Relaxed surfaces of TeSe3Zn4 (P-43m)

Miller indices refer to the conventional cell with roughly a = 5.8 Å. A slab's termination, or an adsorbate's site, needn't be the most stable one. Unless it was free, the lattice is the bulk crystal's, which may come from another functional.

A (110) slab (9 Se, 3 Te and 12 Zn atoms), relaxed in r2SCAN+rVV10 with the first 8 atoms held:
24
Lattice="5.7541 0 0 0 8.1375 0 0 0 24.5055" pbc="T T F"
Zn 1.491 4.069 11.199
Zn 1.491 0 11.346
Se 2.877 2.034 11.272
Se 2.877 6.103 11.272
Se 0 0 13.307
Zn 4.263 1.961 13.307
Te 0 4.069 13.307
Zn 4.263 6.177 13.307
Se 2.993 2.101 7.087
Se 2.993 6.037 7.087
Zn 1.993 0 7.623
Zn 1.782 4.069 7.703
Te 5.742 0 9.219
Zn 4.224 2.112 9.186
Zn 4.224 6.026 9.186
Se 5.721 4.069 9.263
Se 2.833 2.011 15.3
Se 2.833 6.127 15.3
Zn 1.377 0 15.404
Zn 1.469 4.069 15.477
Zn 4.672 2.084 16.831
Zn 4.672 6.054 16.831
Se 0.068 4.069 17.465
Te 0.117 0 17.696

A (210) slab (24 Se, 8 Te and 32 Zn atoms), relaxed in r2SCAN+rVV10:
64
Lattice="11.5081 0 0 0 12.8665 0 0 0 24.5532" pbc="T T F"
Se 11.332 3.636 6.925
Se 2.831 10.255 6.911
Te 5.967 7.786 8.03
Te 0.119 7.72 8.078
Zn 1.953 12.008 8.083
Se 8.761 1.313 8.228
Zn 10.541 5.398 8.167
Se 2.974 1.275 8.296
Zn 1.253 2.923 8.6
Zn 4.167 6.316 8.738
Zn 4.095 9.59 8.729
Zn 7.021 12.843 8.819
Zn 7.738 3.073 9.467
Zn 10.435 9.433 9.479
Se 11.502 11.598 9.647
Se 2.619 5.049 9.816
Se 8.666 5.227 9.779
Se 5.52 11.476 9.835
Zn 4.047 0.612 10.326
Zn 10.021 0.592 10.293
Zn 1.305 7.129 10.335
Zn 7.114 7.111 10.291
Te 11.501 2.618 10.93
Se 2.855 8.994 10.891
Te 5.694 2.59 10.969
Se 8.574 9.026 10.957
Zn 1.449 10.935 11.529
Zn 7.17 10.975 11.623
Zn 4.153 4.616 11.67
Zn 9.98 4.568 11.766
Se 8.565 0.024 12.208
Se 5.711 6.421 12.22
Se 11.465 6.445 12.333
Se 2.811 12.843 12.346
Zn 4.226 8.298 12.787
Zn 1.416 1.891 12.93
Zn 9.907 8.25 12.883
Zn 7.203 1.931 13.025
Se 2.82 3.841 13.596
Te 5.747 10.248 13.623
Te 11.448 10.277 13.585
Se 8.609 3.872 13.662
Zn 7.059 5.737 14.218
Zn 9.801 12.254 14.227
Zn 1.36 5.755 14.263
Zn 4.267 12.275 14.26
Se 11.274 1.39 14.718
Se 8.373 7.817 14.737
Se 2.912 7.64 14.774
Se 5.748 1.268 14.907
Zn 4.681 3.434 15.074
Zn 1.984 9.794 15.086
Zn 1.267 0.024 15.735
Zn 9.849 3.276 15.825
Zn 9.921 6.55 15.816
Zn 7.007 9.943 15.953
Se 3.007 11.553 16.325
Se 8.728 11.592 16.257
Zn 4.787 7.469 16.387
Zn 7.707 0.858 16.47
Te 0.213 5.081 16.523
Te 5.873 5.146 16.475
Se 8.585 2.612 17.643
Se 5.578 9.231 17.628

A (100) slab (9 Se, 3 Te and 12 Zn atoms), relaxed in r2SCAN+rVV10 with the first 14 atoms held:
24
Lattice="5.7541 0 0 0 5.7541 0 0 0 31.5222" pbc="T T F"
Te 0 0 11.393
Se 2.877 2.877 11.393
Zn 1.491 1.491 12.884
Zn 4.263 4.263 12.884
Se 2.877 0 14.271
Se 0 2.877 14.271
Zn 4.263 1.491 15.657
Zn 1.491 4.263 15.657
Te 0 0 17.148
Se 2.877 2.877 17.148
Zn 1.491 1.491 18.638
Zn 4.263 4.263 18.638
Se 2.877 0 20.025
Se 0 2.877 20.025
Zn 4.376 4.376 8.336
Se 2.722 0.143 8.439
Se 0.143 2.722 8.439
Zn 4.248 1.498 9.877
Zn 1.498 4.248 9.877
Zn 4.32 1.434 21.429
Zn 1.434 4.32 21.429
Se 3.078 3.078 22.807
Zn 1.506 1.506 23.113
Te 5.549 5.549 23.144

A (331) slab (24 Se, 8 Te and 32 Zn atoms), relaxed in r2SCAN+rVV10 with the first 27 atoms held:
64
Lattice="8.1375 0 0 4.0687 17.7352 0 0 0 23.8903" pbc="T T F"
Zn 2.108 2.283 9.818
Zn 6.029 2.283 9.818
Zn 4.069 11.235 9.914
Se 4.069 3.734 10.16
Te 8.137 3.734 10.16
Se 6.103 12.601 10.16
Se 10.172 12.601 10.16
Zn 2.108 7.884 11.138
Zn 6.029 7.884 11.138
Zn 8.137 16.869 11.09
Zn 4.069 16.836 11.234
Se 2.034 0.467 11.48
Se 6.103 0.467 11.48
Se 4.069 9.334 11.48
Te 8.137 9.334 11.48
Zn 4.069 4.735 12.41
Zn 6.029 13.484 12.458
Zn 10.246 13.484 12.458
Zn 8.137 4.701 12.554
Se 2.034 6.067 12.8
Se 6.103 6.067 12.8
Se 4.069 14.935 12.8
Te 8.137 14.935 12.8
Zn 4.069 10.335 13.73
Zn 1.961 1.349 13.778
Zn 6.177 1.349 13.778
Zn 8.137 10.302 13.874
Te 4.069 10.658 7.27
Se 2.1 1.692 7.41
Se 6.038 1.692 7.41
Se 8.137 10.481 7.382
Zn 4.069 0.416 7.716
Zn 8.137 0.644 7.693
Zn 6.136 9.294 7.754
Zn 10.139 9.294 7.754
Te 4.069 15.951 8.549
Se 2.08 7.068 8.685
Se 6.058 7.068 8.685
Se 8.137 15.942 8.684
Zn 4.069 5.764 9.007
Zn 8.137 5.952 9.014
Zn 6.173 14.67 9.11
Zn 10.102 14.67 9.11
Zn 8.137 11.243 9.725
Se 8.137 2.799 14.036
Se 6.1 11.675 14.011
Se 10.175 11.675 14.011
Te 4.069 2.81 14.092
Zn 1.979 7.197 15.212
Zn 6.158 7.197 15.212
Zn 4.069 16.058 15.251
Zn 8.137 16.15 15.293
Se 8.137 8.538 15.467
Se 6.067 17.396 15.454
Se 10.208 17.396 15.454
Te 4.069 8.641 15.651
Zn 8.137 4.311 15.941
Zn 6.151 13.181 15.918
Zn 10.124 13.181 15.918
Zn 4.069 4.503 16.064
Se 8.137 14.149 16.735
Se 1.972 5.31 16.79
Se 6.166 5.31 16.79
Te 4.069 14.095 17.024

A (110) slab (18 Se, 6 Te and 24 Zn atoms), relaxed in r2SCAN+rVV10:
48
Lattice="8.1375 0 0 0 11.5081 0 0 0 26.6135" pbc="T T F"
Se 2.1 8.575 7.105
Se 6.038 8.575 7.105
Zn 0 9.467 7.653
Zn 4.069 9.691 7.757
Te 0 5.579 8.903
Te 0 0.182 9.046
Se 4.069 5.723 9.058
Zn 2.087 7.102 9.118
Zn 6.05 7.102 9.118
Se 4.069 0.093 9.285
Zn 2.11 1.315 9.897
Zn 6.027 1.315 9.897
Zn 4.069 4.506 11.079
Se 1.994 8.688 11.149
Se 6.144 8.688 11.149
Zn 0 4.524 11.208
Zn 4.069 9.981 11.29
Zn 0 10.131 11.309
Se 2.036 3.077 11.428
Se 6.102 3.077 11.428
Zn 1.946 7.371 13.194
Zn 6.191 7.371 13.194
Se 0 0.106 13.3
Te 4.069 0.109 13.312
Se 0 5.86 13.314
Te 4.069 5.863 13.302
Zn 1.946 1.617 13.419
Zn 6.191 1.617 13.419
Se 2.036 8.831 15.185
Se 6.102 8.831 15.185
Zn 4.069 4.227 15.323
Zn 0 4.377 15.304
Zn 0 10.278 15.406
Se 1.994 2.934 15.465
Se 6.144 2.934 15.465
Zn 4.069 10.26 15.535
Zn 2.11 7.07 16.717
Zn 6.027 7.07 16.717
Se 4.069 5.847 17.329
Zn 2.087 1.348 17.496
Zn 6.05 1.348 17.496
Te 0 5.936 17.567
Se 4.069 11.477 17.556
Te 0 11.333 17.711
Zn 4.069 3.937 18.857
Zn 0 3.713 18.961
Se 2.1 2.821 19.509
Se 6.038 2.821 19.509
